Relaxed crystal structures

NaVS2 (I-42d), relaxed in r2SCAN:
{"group": "I-42d", "cell": {"a": 6.32, "c": 9.434}, "sites": [["Na", "4a", 0, 0, 0], ["V", "4b", 0, 0, 0.5], ["S", "8d", 0.3139, 0.25, 0.125]]}
